Relaxed structures from a DFT study of an adlayer of atomic Br on Al/Sc-terminated Al3Sc(111)

They can include metastable forms and reference structures, such as a clean host or a free molecule. Learned potentials proposed many of the starting structures, and made any amorphous part.

A slab (Al48Br5Sc16), relaxed in rev-vdW-DF2 with the first 32 atoms held:
69
Lattice="11.5808 0 0 -5.7904 10.0292 0 0 0 22.5" pbc="T T F"
Sc 0 0 6
Al 2.895 0 6
Sc 5.79 0 6
Al 8.686 0 6
Al -1.448 2.507 6
Al 1.448 2.507 6
Al 4.343 2.507 6
Al 7.238 2.507 6
Sc -2.895 5.015 6
Al 0 5.015 6
Sc 2.895 5.015 6
Al 5.79 5.015 6
Al -4.343 7.522 6
Al -1.448 7.522 6
Al 1.448 7.522 6
Al 4.343 7.522 6
Al 1.448 0.836 8.364
Al 4.343 0.836 8.364
Al 7.238 0.836 8.364
Al 10.133 0.836 8.364
Sc 0 3.343 8.364
Al 2.895 3.343 8.364
Sc 5.79 3.343 8.364
Al 8.686 3.343 8.364
Al -1.448 5.85 8.364
Al 1.448 5.85 8.364
Al 4.343 5.85 8.364
Al 7.238 5.85 8.364
Sc -2.895 8.358 8.364
Al 0 8.358 8.364
Sc 2.895 8.358 8.364
Al 5.79 8.358 8.364
Sc 8.697 1.649 10.75
Sc 2.886 1.659 10.741
Al 4.316 4.145 10.733
Al -1.475 4.181 10.736
Sc 5.815 6.635 10.729
Al -2.899 6.671 10.73
Al 2.93 6.662 10.725
Al -1.468 9.159 10.745
Al 1.429 9.192 10.685
Al -0.012 1.665 10.756
Al 5.788 1.664 10.751
Al 7.187 4.122 10.787
Al 1.402 4.176 10.755
Sc 0.009 6.691 10.82
Al 4.319 9.144 10.846
Al -4.378 9.189 10.762
Al 1.39 2.554 13.04
Al 1.618 7.619 13.001
Al 7.176 2.429 13.142
Al -1.443 2.64 13.102
Sc 2.827 5.013 13.143
Sc 8.587 5.012 13.122
Al -4.317 7.608 13.055
Al -2.903 9.992 13.083
Sc -0.033 9.984 13.101
Al 4.344 2.528 13.177
Al 5.653 4.94 13.23
Al 4.375 7.442 13.169
Al -1.56 7.475 13.233
Al 2.808 10.02 13.201
Sc 11.542 0.023 13.264
Al -0.146 5.011 13.28
Br 1.742 0.692 15.271
Br 7.093 5.307 15.35
Br 9.792 0.289 15.379
Br 1.357 5.241 15.376
Br -0.505 8.627 15.353

A slab (Al48Br6Sc16), relaxed in rev-vdW-DF2 with the first 32 atoms held:
70
Lattice="11.5808 0 0 -5.7904 10.0292 0 0 0 22.5" pbc="T T F"
Sc 0 0 6
Al 2.895 0 6
Sc 5.79 0 6
Al 8.686 0 6
Al -1.448 2.507 6
Al 1.448 2.507 6
Al 4.343 2.507 6
Al 7.238 2.507 6
Sc -2.895 5.015 6
Al 0 5.015 6
Sc 2.895 5.015 6
Al 5.79 5.015 6
Al -4.343 7.522 6
Al -1.448 7.522 6
Al 1.448 7.522 6
Al 4.343 7.522 6
Al 1.448 0.836 8.364
Al 4.343 0.836 8.364
Al 7.238 0.836 8.364
Al 10.133 0.836 8.364
Sc 0 3.343 8.364
Al 2.895 3.343 8.364
Sc 5.79 3.343 8.364
Al 8.686 3.343 8.364
Al -1.448 5.85 8.364
Al 1.448 5.85 8.364
Al 4.343 5.85 8.364
Al 7.238 5.85 8.364
Sc -2.895 8.358 8.364
Al 0 8.358 8.364
Sc 2.895 8.358 8.364
Al 5.79 8.358 8.364
Sc 8.688 1.625 10.733
Al 1.461 4.159 10.692
Al 4.316 4.173 10.676
Sc 5.793 6.639 10.733
Al -1.435 9.174 10.692
Al 1.421 9.188 10.676
Al 0.006 1.693 10.789
Sc 2.911 1.652 10.825
Al 5.79 1.72 10.771
Al -1.459 4.186 10.763
Al 7.266 4.171 10.752
Al -2.889 6.708 10.789
Sc 0.016 6.667 10.825
Al 2.894 6.735 10.771
Al -4.354 9.201 10.763
Al 4.37 9.186 10.752
Al 7.283 2.562 13.038
Al 4.388 7.576 13.038
Sc 5.764 0.036 13.053
Al -1.478 2.576 13.084
Al 0.006 4.891 13.137
Al 5.718 4.899 13.114
Sc 2.869 5.051 13.053
Al -4.374 7.59 13.084
Al -2.889 9.906 13.137
Al 2.823 9.914 13.114
Sc 11.548 0.026 13.238
Al 1.44 2.623 13.173
Al 4.3 2.61 13.229
Sc 8.652 5.04 13.238
Al -1.455 7.638 13.173
Al 1.405 7.624 13.229
Br 1.695 0.712 15.272
Br 9.777 0.732 15.266
Br 5.387 1.417 15.318
Br -1.2 5.726 15.272
Br 6.882 5.747 15.266
Br 2.492 6.432 15.318

A slab (Al48Br6Sc16), relaxed in rev-vdW-DF2 with the first 32 atoms held:
70
Lattice="11.5808 0 0 -5.7904 10.0292 0 0 0 22.5" pbc="T T F"
Sc 0 0 6
Al 2.895 0 6
Sc 5.79 0 6
Al 8.686 0 6
Al -1.448 2.507 6
Al 1.448 2.507 6
Al 4.343 2.507 6
Al 7.238 2.507 6
Sc -2.895 5.015 6
Al 0 5.015 6
Sc 2.895 5.015 6
Al 5.79 5.015 6
Al -4.343 7.522 6
Al -1.448 7.522 6
Al 1.448 7.522 6
Al 4.343 7.522 6
Al 1.448 0.836 8.364
Al 4.343 0.836 8.364
Al 7.238 0.836 8.364
Al 10.133 0.836 8.364
Sc 0 3.343 8.364
Al 2.895 3.343 8.364
Sc 5.79 3.343 8.364
Al 8.686 3.343 8.364
Al -1.448 5.85 8.364
Al 1.448 5.85 8.364
Al 4.343 5.85 8.364
Al 7.238 5.85 8.364
Sc -2.895 8.358 8.364
Al 0 8.358 8.364
Sc 2.895 8.358 8.364
Al 5.79 8.358 8.364
Al 1.443 4.164 10.688
Al 4.307 4.174 10.676
Sc 5.801 6.644 10.731
Al -1.44 9.18 10.686
Al 1.419 9.175 10.666
Sc 8.665 1.616 10.77
Al -0.01 1.696 10.796
Sc 2.892 1.654 10.79
Al 5.783 1.722 10.769
Al -1.481 4.179 10.77
Al 7.253 4.18 10.759
Al -2.887 6.708 10.783
Sc 0.01 6.665 10.832
Al 2.897 6.737 10.771
Al -4.343 9.197 10.766
Al 4.378 9.186 10.755
Sc 5.794 0.019 13.024
Al 4.418 7.558 13.05
Al 4.281 2.618 13.108
Al 7.27 2.563 13.105
Al 10.083 2.584 13.114
Al -0.007 4.892 13.142
Al 5.711 4.916 13.126
Sc 2.861 5.054 13.051
Al -4.335 7.612 13.072
Al 2.87 9.862 13.087
Sc 0.009 0.026 13.237
Al 1.433 2.628 13.16
Sc 8.64 5.055 13.246
Al -1.457 7.644 13.197
Al 1.419 7.608 13.224
Al -2.836 9.948 13.157
Br 9.821 0.715 15.246
Br 6.085 1.492 15.238
Br 1.741 0.784 15.281
Br 6.84 5.565 15.312
Br -1.234 5.839 15.27
Br 2.463 6.407 15.332

A slab (Al48Br6Sc16), relaxed in rev-vdW-DF2 with the first 32 atoms held:
70
Lattice="11.5808 0 0 -5.7904 10.0292 0 0 0 22.5" pbc="T T F"
Sc 0 0 6
Al 2.895 0 6
Sc 5.79 0 6
Al 8.686 0 6
Al -1.448 2.507 6
Al 1.448 2.507 6
Al 4.343 2.507 6
Al 7.238 2.507 6
Sc -2.895 5.015 6
Al 0 5.015 6
Sc 2.895 5.015 6
Al 5.79 5.015 6
Al -4.343 7.522 6
Al -1.448 7.522 6
Al 1.448 7.522 6
Al 4.343 7.522 6
Al 1.448 0.836 8.364
Al 4.343 0.836 8.364
Al 7.238 0.836 8.364
Al 10.133 0.836 8.364
Sc 0 3.343 8.364
Al 2.895 3.343 8.364
Sc 5.79 3.343 8.364
Al 8.686 3.343 8.364
Al -1.448 5.85 8.364
Al 1.448 5.85 8.364
Al 4.343 5.85 8.364
Al 7.238 5.85 8.364
Sc -2.895 8.358 8.364
Al 0 8.358 8.364
Sc 2.895 8.358 8.364
Al 5.79 8.358 8.364
Al 5.769 1.715 10.73
Sc 8.665 1.697 10.723
Al -1.466 4.195 10.724
Al 1.463 4.188 10.707
Al 4.338 4.213 10.74
Al 2.874 6.73 10.73
Sc 5.77 6.711 10.72
Al -4.362 9.209 10.725
Al -1.433 9.203 10.706
Al 1.442 9.226 10.739
Al 0.018 1.69 10.792
Sc 2.905 1.677 10.821
Al 7.23 4.22 10.781
Al -2.876 6.703 10.79
Sc 0.009 6.692 10.822
Al 4.335 9.234 10.782
Al -1.423 2.5 13.045
Al 0.009 4.857 12.991
Al -4.317 7.514 13.043
Al -2.886 9.87 12.989
Al 8.645 0.009 13.125
Sc 5.756 0.084 13.105
Al 7.181 2.564 13.061
Al 5.751 5.024 13.124
Sc 2.861 5.098 13.104
Al 4.287 7.575 13.061
Al 1.492 2.601 13.247
Al -1.403 7.615 13.248
Sc 0.028 0.028 13.262
Al 4.345 2.674 13.271
Sc -2.867 5.043 13.262
Al 1.449 7.688 13.273
Br 8.487 3.131 15.246
Br 5.595 8.146 15.245
Br 4.84 1.215 15.368
Br 0.959 1.47 15.41
Br 1.942 6.228 15.367
Br -1.94 6.486 15.411

A slab (Al48Br7Sc16), relaxed in rev-vdW-DF2 with the first 32 atoms held:
71
Lattice="11.5808 0 0 -5.7904 10.0292 0 0 0 22.5" pbc="T T F"
Sc 0 0 6
Al 2.895 0 6
Sc 5.79 0 6
Al 8.686 0 6
Al -1.448 2.507 6
Al 1.448 2.507 6
Al 4.343 2.507 6
Al 7.238 2.507 6
Sc -2.895 5.015 6
Al 0 5.015 6
Sc 2.895 5.015 6
Al 5.79 5.015 6
Al -4.343 7.522 6
Al -1.448 7.522 6
Al 1.448 7.522 6
Al 4.343 7.522 6
Al 1.448 0.836 8.364
Al 4.343 0.836 8.364
Al 7.238 0.836 8.364
Al 10.133 0.836 8.364
Sc 0 3.343 8.364
Al 2.895 3.343 8.364
Sc 5.79 3.343 8.364
Al 8.686 3.343 8.364
Al -1.448 5.85 8.364
Al 1.448 5.85 8.364
Al 4.343 5.85 8.364
Al 7.238 5.85 8.364
Sc -2.895 8.358 8.364
Al 0 8.358 8.364
Sc 2.895 8.358 8.364
Al 5.79 8.358 8.364
Al -0.023 1.668 10.744
Al 5.797 1.689 10.743
Al 1.454 4.179 10.712
Al 4.3 4.18 10.733
Al 7.27 4.174 10.749
Al -2.871 6.687 10.74
Sc 5.824 6.65 10.698
Al -1.429 9.188 10.699
Al 1.431 9.178 10.666
Al 4.389 9.176 10.747
Sc 8.667 1.623 10.769
Sc 2.886 1.667 10.814
Al -1.46 4.174 10.767
Sc 0.013 6.679 10.816
Al 2.909 6.709 10.815
Al -4.318 9.202 10.774
Sc 5.83 0.022 13.047
Al 1.321 2.591 13.011
Al 4.425 7.541 13.035
Al -4.289 7.572 13.009
Al 4.36 2.531 13.124
Al 10.086 2.55 13.122
Al 7.24 2.567 13.125
Al -0.021 4.917 13.112
Al 5.761 4.935 13.055
Al -1.46 7.65 13.142
Al 2.913 9.862 13.066
Sc 0.055 0.005 13.236
Sc 2.874 5.042 13.231
Sc 8.663 5.049 13.22
Al 1.443 7.609 13.223
Al -2.8 9.989 13.222
Br 9.935 0.815 15.224
Br 6.433 1.301 15.303
Br 3.316 3.3 15.305
Br -1.211 5.641 15.274
Br 6.846 5.628 15.262
Br 2.278 6.663 15.39
Br -4.031 9.998 15.397

A slab (Al48Br7Sc16), relaxed in rev-vdW-DF2 with the first 32 atoms held:
71
Lattice="11.5808 0 0 -5.7904 10.0292 0 0 0 22.5" pbc="T T F"
Sc 0 0 6
Al 2.895 0 6
Sc 5.79 0 6
Al 8.686 0 6
Al -1.448 2.507 6
Al 1.448 2.507 6
Al 4.343 2.507 6
Al 7.238 2.507 6
Sc -2.895 5.015 6
Al 0 5.015 6
Sc 2.895 5.015 6
Al 5.79 5.015 6
Al -4.343 7.522 6
Al -1.448 7.522 6
Al 1.448 7.522 6
Al 4.343 7.522 6
Al 1.448 0.836 8.364
Al 4.343 0.836 8.364
Al 7.238 0.836 8.364
Al 10.133 0.836 8.364
Sc 0 3.343 8.364
Al 2.895 3.343 8.364
Sc 5.79 3.343 8.364
Al 8.686 3.343 8.364
Al -1.448 5.85 8.364
Al 1.448 5.85 8.364
Al 4.343 5.85 8.364
Al 7.238 5.85 8.364
Sc -2.895 8.358 8.364
Al 0 8.358 8.364
Sc 2.895 8.358 8.364
Al 5.79 8.358 8.364
Al -0.022 1.668 10.744
Al 5.797 1.689 10.744
Al 1.455 4.18 10.711
Al 4.301 4.18 10.733
Al 7.27 4.173 10.747
Al -2.871 6.688 10.741
Sc 5.824 6.65 10.698
Al -1.429 9.188 10.7
Al 1.431 9.178 10.666
Al 4.391 9.177 10.748
Sc 8.667 1.623 10.769
Sc 2.886 1.667 10.815
Al -1.46 4.174 10.767
Sc 0.013 6.679 10.816
Al 2.91 6.709 10.815
Al -4.318 9.203 10.774
Sc 5.83 0.022 13.049
Al 1.322 2.593 13.01
Al 4.426 7.541 13.034
Al -4.291 7.571 13.012
Al 4.36 2.531 13.125
Al 10.085 2.549 13.118
Al 7.238 2.567 13.125
Al -0.021 4.917 13.113
Al 5.762 4.935 13.053
Al -1.46 7.65 13.139
Al 2.915 9.862 13.066
Sc 0.056 0.004 13.236
Sc 2.875 5.042 13.23
Sc 8.662 5.048 13.219
Al 1.445 7.609 13.223
Al -2.801 9.987 13.222
Br 9.932 0.802 15.224
Br 6.436 1.297 15.304
Br 3.329 3.306 15.307
Br -1.212 5.629 15.276
Br 6.847 5.641 15.258
Br 2.274 6.662 15.39
Br -4.029 10.012 15.397

A slab (Al48Br7Sc16), relaxed in rev-vdW-DF2 with the first 32 atoms held:
71
Lattice="11.5808 0 0 -5.7904 10.0292 0 0 0 22.5" pbc="T T F"
Sc 0 0 6
Al 2.895 0 6
Sc 5.79 0 6
Al 8.686 0 6
Al -1.448 2.507 6
Al 1.448 2.507 6
Al 4.343 2.507 6
Al 7.238 2.507 6
Sc -2.895 5.015 6
Al 0 5.015 6
Sc 2.895 5.015 6
Al 5.79 5.015 6
Al -4.343 7.522 6
Al -1.448 7.522 6
Al 1.448 7.522 6
Al 4.343 7.522 6
Al 1.448 0.836 8.364
Al 4.343 0.836 8.364
Al 7.238 0.836 8.364
Al 10.133 0.836 8.364
Sc 0 3.343 8.364
Al 2.895 3.343 8.364
Sc 5.79 3.343 8.364
Al 8.686 3.343 8.364
Al -1.448 5.85 8.364
Al 1.448 5.85 8.364
Al 4.343 5.85 8.364
Al 7.238 5.85 8.364
Sc -2.895 8.358 8.364
Al 0 8.358 8.364
Sc 2.895 8.358 8.364
Al 5.79 8.358 8.364
Sc 8.645 1.636 10.704
Al 5.762 1.675 10.741
Al -1.502 4.16 10.739
Al 1.455 4.164 10.666
Al 4.32 4.172 10.71
Al -2.88 6.675 10.735
Al 2.882 6.707 10.748
Al -4.369 9.198 10.706
Al 1.399 9.19 10.739
Al 4.373 9.194 10.739
Al -0.019 1.695 10.818
Sc 2.874 1.655 10.816
Al 7.204 4.185 10.771
Sc 0.011 6.641 10.765
Sc 5.792 6.68 10.81
Al -1.446 9.188 10.771
Al 7.185 2.549 13.041
Al 10.04 2.54 13.034
Al -4.236 7.612 12.993
Al 2.898 9.942 13.04
Al 4.349 2.647 13.111
Al -0.031 4.846 13.056
Sc 2.839 5.039 13.053
Al -1.416 7.544 13.098
Al 4.317 7.534 13.138
Al 1.441 7.591 13.131
Al -2.901 9.932 13.126
Sc -0.001 0.029 13.24
Sc 5.783 0.032 13.227
Al 1.442 2.588 13.221
Al 5.673 4.986 13.223
Sc 8.618 5.023 13.224
Br 7.551 0.833 15.221
Br -1.301 5.932 15.205
Br 4.056 0.265 15.336
Br 2.22 6.292 15.319
Br 5.29 8.338 15.322
Br 0.656 1.635 15.392
Br 6.905 4.991 15.393

A slab (Al48Br7Sc16), relaxed in rev-vdW-DF2 with the first 32 atoms held:
71
Lattice="11.5808 0 0 -5.7904 10.0292 0 0 0 22.5" pbc="T T F"
Sc 0 0 6
Al 2.895 0 6
Sc 5.79 0 6
Al 8.686 0 6
Al -1.448 2.507 6
Al 1.448 2.507 6
Al 4.343 2.507 6
Al 7.238 2.507 6
Sc -2.895 5.015 6
Al 0 5.015 6
Sc 2.895 5.015 6
Al 5.79 5.015 6
Al -4.343 7.522 6
Al -1.448 7.522 6
Al 1.448 7.522 6
Al 4.343 7.522 6
Al 1.448 0.836 8.364
Al 4.343 0.836 8.364
Al 7.238 0.836 8.364
Al 10.133 0.836 8.364
Sc 0 3.343 8.364
Al 2.895 3.343 8.364
Sc 5.79 3.343 8.364
Al 8.686 3.343 8.364
Al -1.448 5.85 8.364
Al 1.448 5.85 8.364
Al 4.343 5.85 8.364
Al 7.238 5.85 8.364
Sc -2.895 8.358 8.364
Al 0 8.358 8.364
Sc 2.895 8.358 8.364
Al 5.79 8.358 8.364
Al -0.004 1.671 10.736
Sc 8.697 1.665 10.745
Al -1.453 4.187 10.698
Al 4.305 4.174 10.73
Al 7.255 4.159 10.674
Al 2.91 6.672 10.718
Al -4.388 9.188 10.748
Al -1.415 9.19 10.696
Al 1.434 9.204 10.721
Sc 2.89 1.631 10.773
Al 5.79 1.705 10.805
Al 1.434 4.178 10.778
Sc 5.791 6.642 10.774
Al -2.909 6.716 10.754
Sc 0.015 6.684 10.82
Al 4.341 9.19 10.771
Sc 8.637 5.044 13.048
Al 1.396 2.543 13.067
Al 4.272 2.554 13.125
Al 7.269 2.575 13.115
Al -1.444 2.651 13.085
Al 5.775 4.853 13.066
Al -1.485 7.551 13.112
Al 1.55 7.616 13.079
Al 4.316 7.574 13.125
Al 7.16 7.582 13.147
Al -2.929 9.876 13.052
Al 2.825 10.012 13.122
Sc 5.755 0.031 13.16
Sc 11.517 0.04 13.215
Al -0.11 4.988 13.215
Sc 2.838 5.03 13.193
Br 1.666 0.799 15.206
Br 4.56 5.791 15.217
Br 0.061 8.214 15.231
Br 9.743 0.468 15.326
Br 5.205 1.678 15.31
Br -3.446 6.442 15.301
Br 1.162 4.783 15.38

A slab (Al48Br8Sc16), relaxed in rev-vdW-DF2 with the first 32 atoms held:
72
Lattice="11.5808 0 0 -5.7904 10.0292 0 0 0 22.5" pbc="T T F"
Sc 0 0 6
Al 2.895 0 6
Sc 5.79 0 6
Al 8.686 0 6
Al -1.448 2.507 6
Al 1.448 2.507 6
Al 4.343 2.507 6
Al 7.238 2.507 6
Sc -2.895 5.015 6
Al 0 5.015 6
Sc 2.895 5.015 6
Al 5.79 5.015 6
Al -4.343 7.522 6
Al -1.448 7.522 6
Al 1.448 7.522 6
Al 4.343 7.522 6
Al 1.448 0.836 8.364
Al 4.343 0.836 8.364
Al 7.238 0.836 8.364
Al 10.133 0.836 8.364
Sc 0 3.343 8.364
Al 2.895 3.343 8.364
Sc 5.79 3.343 8.364
Al 8.686 3.343 8.364
Al -1.448 5.85 8.364
Al 1.448 5.85 8.364
Al 4.343 5.85 8.364
Al 7.238 5.85 8.364
Sc -2.895 8.358 8.364
Al 0 8.358 8.364
Sc 2.895 8.358 8.364
Al 5.79 8.358 8.364
Al 0.008 1.651 10.688
Al -1.466 4.209 10.724
Al 4.307 4.18 10.724
Al 7.259 4.182 10.688
Al 2.903 6.666 10.688
Al -4.378 9.195 10.724
Al -1.427 9.197 10.688
Al 1.429 9.224 10.724
Sc 2.889 1.647 10.783
Al 5.776 1.687 10.778
Sc 8.704 1.689 10.783
Al 1.427 4.183 10.778
Al -2.909 6.701 10.778
Sc 0.018 6.704 10.783
Sc 5.785 6.662 10.783
Al 4.323 9.198 10.778
Al -1.349 2.609 13.041
Al 5.752 4.878 13.041
Al 1.546 7.624 13.042
Al -2.934 9.893 13.041
Al 8.598 0.018 13.14
Al 1.401 2.54 13.104
Al 7.186 2.531 13.104
Al 4.283 2.574 13.14
Al -0.087 5.033 13.14
Al -1.499 7.546 13.104
Al 4.296 7.554 13.104
Al 7.178 7.588 13.14
Sc 5.736 0.032 13.154
Sc 11.526 0.031 13.154
Sc 2.841 5.046 13.154
Sc 8.631 5.046 13.154
Br 1.628 0.833 15.202
Br 8.778 3.189 15.202
Br 4.523 5.847 15.202
Br 0.092 8.204 15.202
Br 5.151 1.666 15.329
Br 1.133 4.737 15.329
Br -3.534 6.681 15.329
Br 4.028 9.751 15.329

A slab (Al48Br8Sc16), relaxed in rev-vdW-DF2 with the first 32 atoms held:
72
Lattice="11.5808 0 0 -5.7904 10.0292 0 0 0 22.5" pbc="T T F"
Sc 0 0 6
Al 2.895 0 6
Sc 5.79 0 6
Al 8.686 0 6
Al -1.448 2.507 6
Al 1.448 2.507 6
Al 4.343 2.507 6
Al 7.238 2.507 6
Sc -2.895 5.015 6
Al 0 5.015 6
Sc 2.895 5.015 6
Al 5.79 5.015 6
Al -4.343 7.522 6
Al -1.448 7.522 6
Al 1.448 7.522 6
Al 4.343 7.522 6
Al 1.448 0.836 8.364
Al 4.343 0.836 8.364
Al 7.238 0.836 8.364
Al 10.133 0.836 8.364
Sc 0 3.343 8.364
Al 2.895 3.343 8.364
Sc 5.79 3.343 8.364
Al 8.686 3.343 8.364
Al -1.448 5.85 8.364
Al 1.448 5.85 8.364
Al 4.343 5.85 8.364
Al 7.238 5.85 8.364
Sc -2.895 8.358 8.364
Al 0 8.358 8.364
Sc 2.895 8.358 8.364
Al 5.79 8.358 8.364
Al 0.003 1.653 10.682
Al 5.796 1.676 10.719
Al 7.237 4.171 10.719
Sc 0.024 6.672 10.672
Al -4.352 9.199 10.671
Al 4.36 9.2 10.682
Sc 2.885 1.654 10.806
Sc 8.696 1.665 10.85
Al -1.469 4.162 10.76
Al 1.467 4.171 10.768
Al 4.348 4.176 10.776
Al -2.895 6.663 10.767
Al 2.912 6.674 10.769
Sc 5.8 6.704 10.806
Al -1.427 9.205 10.766
Al 1.451 9.221 10.76
Al -1.445 7.521 12.922
Al 7.112 2.58 13.046
Al -0.039 4.978 13.006
Al 1.459 7.575 13.006
Al 1.341 2.512 13.103
Al 4.395 2.542 13.072
Al 5.787 4.951 13.072
Al -4.28 7.589 13.134
Al 4.285 7.612 13.103
Al -2.922 9.941 13.134
Sc -5.781 10.024 13.101
Al -1.368 2.504 13.212
Sc 2.855 5.038 13.239
Al 2.938 9.961 13.212
Sc 5.791 0.013 13.259
Sc 8.675 5.008 13.259
Br 2.776 3.064 15.191
Br 1.009 6.104 15.172
Br 4.525 6.095 15.191
Br -3.586 6.602 15.346
Br -1.721 9.835 15.346
Br 7.553 0.179 15.382
Br 9.418 3.4 15.383
Br -5.735 9.998 15.605

A slab (Al48Br8Sc16), relaxed in rev-vdW-DF2 with the first 32 atoms held:
72
Lattice="11.5808 0 0 -5.7904 10.0292 0 0 0 22.5" pbc="T T F"
Sc 0 0 6
Al 2.895 0 6
Sc 5.79 0 6
Al 8.686 0 6
Al -1.448 2.507 6
Al 1.448 2.507 6
Al 4.343 2.507 6
Al 7.238 2.507 6
Sc -2.895 5.015 6
Al 0 5.015 6
Sc 2.895 5.015 6
Al 5.79 5.015 6
Al -4.343 7.522 6
Al -1.448 7.522 6
Al 1.448 7.522 6
Al 4.343 7.522 6
Al 1.448 0.836 8.364
Al 4.343 0.836 8.364
Al 7.238 0.836 8.364
Al 10.133 0.836 8.364
Sc 0 3.343 8.364
Al 2.895 3.343 8.364
Sc 5.79 3.343 8.364
Al 8.686 3.343 8.364
Al -1.448 5.85 8.364
Al 1.448 5.85 8.364
Al 4.343 5.85 8.364
Al 7.238 5.85 8.364
Sc -2.895 8.358 8.364
Al 0 8.358 8.364
Sc 2.895 8.358 8.364
Al 5.79 8.358 8.364
Sc 8.652 1.653 10.673
Al 1.45 4.181 10.675
Al 4.319 4.186 10.683
Al -2.909 6.689 10.717
Al 2.888 6.667 10.686
Al -4.35 9.187 10.717
Al -0.007 1.646 10.767
Sc 2.88 1.689 10.801
Al 5.764 1.657 10.766
Al -1.481 4.192 10.761
Al 7.227 4.204 10.766
Sc 0.001 6.669 10.804
Al -1.458 9.19 10.776
Al 1.417 9.181 10.766
Al 4.359 9.174 10.766
Sc 5.77 6.677 10.854
Al 10.117 2.512 12.918
Al 7.212 2.558 13.004
Al 2.914 9.983 13.002
Al 1.366 2.57 13.123
Al 4.386 2.595 13.108
Al 0.007 4.923 13.132
Sc 2.871 5.009 13.104
Al 1.539 7.527 13.104
Al -4.23 7.595 13.057
Al -1.517 7.555 13.068
Al -2.91 9.971 13.065
Sc 5.815 0.024 13.238
Al 5.723 4.95 13.222
Al 4.252 7.506 13.214
Sc 8.668 5.026 13.265
Sc 5.785 10.018 13.262
Br 4.138 1.083 15.194
Br 7.666 1.07 15.167
Br 0.068 8.075 15.186
Br 0.664 1.587 15.339
Br -1.193 4.827 15.348
Br 6.897 5.157 15.394
Br 5.024 8.413 15.388
Br 2.812 4.966 15.608

A slab (Al48Br8Sc16), relaxed in rev-vdW-DF2 with the first 32 atoms held:
72
Lattice="11.5808 0 0 -5.7904 10.0292 0 0 0 22.5" pbc="T T F"
Sc 0 0 6
Al 2.895 0 6
Sc 5.79 0 6
Al 8.686 0 6
Al -1.448 2.507 6
Al 1.448 2.507 6
Al 4.343 2.507 6
Al 7.238 2.507 6
Sc -2.895 5.015 6
Al 0 5.015 6
Sc 2.895 5.015 6
Al 5.79 5.015 6
Al -4.343 7.522 6
Al -1.448 7.522 6
Al 1.448 7.522 6
Al 4.343 7.522 6
Al 1.448 0.836 8.364
Al 4.343 0.836 8.364
Al 7.238 0.836 8.364
Al 10.133 0.836 8.364
Sc 0 3.343 8.364
Al 2.895 3.343 8.364
Sc 5.79 3.343 8.364
Al 8.686 3.343 8.364
Al -1.448 5.85 8.364
Al 1.448 5.85 8.364
Al 4.343 5.85 8.364
Al 7.238 5.85 8.364
Sc -2.895 8.358 8.364
Al 0 8.358 8.364
Sc 2.895 8.358 8.364
Al 5.79 8.358 8.364
Al 5.791 1.646 10.696
Al -0.005 1.695 10.728
Al -1.484 4.177 10.685
Al 4.324 4.198 10.747
Sc 5.769 6.701 10.724
Al -4.367 9.205 10.671
Al 4.339 9.2 10.67
Sc 2.909 1.657 10.788
Al 1.467 4.17 10.766
Al 7.242 4.169 10.751
Al -2.918 6.693 10.776
Sc -0.025 6.655 10.755
Al 2.876 6.683 10.771
Al -1.455 9.197 10.767
Al 1.418 9.204 10.762
Sc 8.691 1.66 10.883
Sc 11.562 0.024 13.032
Al 4.449 2.563 13.033
Al -0.034 4.897 13.033
Al 5.793 5.013 13.011
Al -4.375 7.624 13.029
Al 1.434 7.552 13.037
Al 1.453 2.505 13.076
Al -1.482 7.537 13.06
Al 4.34 7.635 13.101
Sc 5.757 0.003 13.231
Al 7.137 2.547 13.155
Al -1.358 2.565 13.161
Sc 8.667 5.012 13.19
Sc 2.911 5.05 13.234
Al 2.898 9.902 13.18
Al -2.974 9.964 13.164
Br 2.723 3.128 15.198
Br 4.734 6.021 15.204
Br 1.209 6.176 15.17
Br -0.612 1.262 15.332
Br -2.299 6.601 15.275
Br 4.054 0.026 15.353
Br 7.821 3.49 15.351
Br 1.731 9.929 15.373

A slab (Al48Br9Sc16), relaxed in rev-vdW-DF2 with the first 32 atoms held:
73
Lattice="11.5808 0 0 -5.7904 10.0292 0 0 0 22.5" pbc="T T F"
Sc 0 0 6
Al 2.895 0 6
Sc 5.79 0 6
Al 8.686 0 6
Al -1.448 2.507 6
Al 1.448 2.507 6
Al 4.343 2.507 6
Al 7.238 2.507 6
Sc -2.895 5.015 6
Al 0 5.015 6
Sc 2.895 5.015 6
Al 5.79 5.015 6
Al -4.343 7.522 6
Al -1.448 7.522 6
Al 1.448 7.522 6
Al 4.343 7.522 6
Al 1.448 0.836 8.364
Al 4.343 0.836 8.364
Al 7.238 0.836 8.364
Al 10.133 0.836 8.364
Sc 0 3.343 8.364
Al 2.895 3.343 8.364
Sc 5.79 3.343 8.364
Al 8.686 3.343 8.364
Al -1.448 5.85 8.364
Al 1.448 5.85 8.364
Al 4.343 5.85 8.364
Al 7.238 5.85 8.364
Sc -2.895 8.358 8.364
Al 0 8.358 8.364
Sc 2.895 8.358 8.364
Al 5.79 8.358 8.364
Al 0.018 1.656 10.745
Al 5.789 1.652 10.746
Sc 8.693 1.701 10.75
Al -1.465 4.204 10.677
Al 4.319 4.194 10.737
Al 7.254 4.191 10.742
Al 2.881 6.664 10.677
Al -1.425 9.196 10.681
Al 4.343 9.224 10.75
Sc 2.909 1.652 10.751
Al 1.45 4.188 10.755
Al -2.891 6.682 10.758
Sc 5.76 6.684 10.75
Al -4.37 9.186 10.75
Al 1.436 9.196 10.753
Sc -0.003 6.689 10.865
Al 8.657 0.011 13.047
Al 1.452 2.526 13.039
Al -1.368 2.592 12.982
Al 7.235 7.516 13.036
Al 4.22 7.562 12.979
Al -2.873 9.918 12.989
Al 4.37 2.531 13.062
Al 7.2 2.53 13.058
Al -0.016 4.919 13.14
Al 5.778 4.972 13.05
Al -1.542 7.584 13.139
Al 1.536 7.577 13.147
Sc 11.573 0.006 13.228
Sc -2.898 5.019 13.194
Sc 2.885 5.024 13.186
Sc -0.011 10.027 13.188
Br 9.73 0.711 15.192
Br 1.542 1.236 15.181
Br 6.091 8.081 15.18
Br 4.923 1.469 15.286
Br 7.864 3.539 15.284
Br 1.13 4.916 15.336
Br 4.576 5.064 15.28
Br -2.107 6.581 15.336
Br 0.931 8.552 15.342
